Relaxed crystal structures

AgCaO2 (Cmme), relaxed in r2SCAN+rVV10:
{"group": "Cmme", "cell": {"a": 6.8, "b": 9.091, "c": 3.384}, "sites": [["Ag", "4e", 0.25, 0.25, 0], ["Ca", "4d", 0, 0, 0.5], ["O", "4a", 0.25, 0, 0], ["O", "4g", 0, 0.25, 0.3715]]}

AgNiO2 (R-3m), relaxed in PBE:
{"group": "R-3m", "cell": {"a": 2.954, "c": 18.548}, "sites": [["Ag", "3a", 0, 0, 0], ["Ni", "3b", 0, 0, 0.5], ["O", "6c", 0, 0, 0.1142]]}

CoPdO2 (R-3m), relaxed in r2SCAN+rVV10:
{"group": "R-3m", "cell": {"a": 2.814, "c": 17.721}, "sites": [["Pd", "3a", 0, 0, 0], ["Co", "3b", 0, 0, 0.5], ["O", "6c", 0, 0, 0.1125]]}

CoPtO2 (R-3m), relaxed in r2SCAN+rVV10:
{"group": "R-3m", "cell": {"a": 2.812, "c": 17.761}, "sites": [["Pt", "3a", 0, 0, 0], ["Co", "3b", 0, 0, 0.5], ["O", "6c", 0, 0, 0.1122]]}

PtGaO2 (R-3m), relaxed in r2SCAN+rVV10:
{"group": "R-3m", "cell": {"a": 2.9, "c": 18.28}, "sites": [["Pt", "3a", 0, 0, 0], ["Ga", "3b", 0, 0, 0.5], ["O", "6c", 0, 0, 0.111]]}

AgBaO2 (P4/mmm), relaxed in r2SCAN+rVV10:
{"group": "P4/mmm", "cell": {"a": 4.257, "c": 3.635}, "sites": [["Ag", "1a", 0, 0, 0], ["Ba", "1d", 0.5, 0.5, 0.5], ["O", "2f", 0, 0.5, 0]]}

AgSrO2 (P4/mmm), relaxed in r2SCAN+rVV10:
{"group": "P4/mmm", "cell": {"a": 4.185, "c": 3.331}, "sites": [["Ag", "1a", 0, 0, 0], ["Sr", "1d", 0.5, 0.5, 0.5], ["O", "2f", 0, 0.5, 0]]}

BaAuO2 (P4/mmm), relaxed in r2SCAN+rVV10:
{"group": "P4/mmm", "cell": {"a": 4.271, "c": 3.655}, "sites": [["Au", "1a", 0, 0, 0], ["Ba", "1d", 0.5, 0.5, 0.5], ["O", "2f", 0, 0.5, 0]]}

SrCuO2 (Cmcm), relaxed in PBE:
{"group": "Cmcm", "cell": {"a": 3.652, "b": 16.233, "c": 3.977}, "sites": [["Sr", "4c", 0, 0.3326, 0.25], ["Cu", "4c", 0, 0.062, 0.25], ["O", "4c", 0, 0.1796, 0.25], ["O", "4c", 0, 0.9446, 0.25]]}

AgSrO2 (Cmcm), relaxed in r2SCAN+rVV10:
{"group": "Cmcm", "cell": {"a": 3.484, "b": 16.963, "c": 4.225}, "sites": [["Sr", "4c", 0, 0.3283, 0.25], ["Ag", "4c", 0, 0.0626, 0.25], ["O", "4c", 0, 0.1854, 0.25], ["O", "4c", 0, 0.9369, 0.25]]}

AgBaO2 (Cmcm), relaxed in r2SCAN+rVV10:
{"group": "Cmcm", "cell": {"a": 3.783, "b": 17.413, "c": 4.311}, "sites": [["Ba", "4c", 0, 0.3315, 0.25], ["Ag", "4c", 0, 0.0627, 0.25], ["O", "4c", 0, 0.1824, 0.25], ["O", "4c", 0, 0.9419, 0.25]]}

PdRhO2 (R-3m), relaxed in r2SCAN+rVV10:
{"group": "R-3m", "cell": {"a": 3.02, "c": 18.075}, "sites": [["Pd", "3a", 0, 0, 0], ["Rh", "3b", 0, 0, 0.5], ["O", "6c", 0, 0, 0.1101]]}
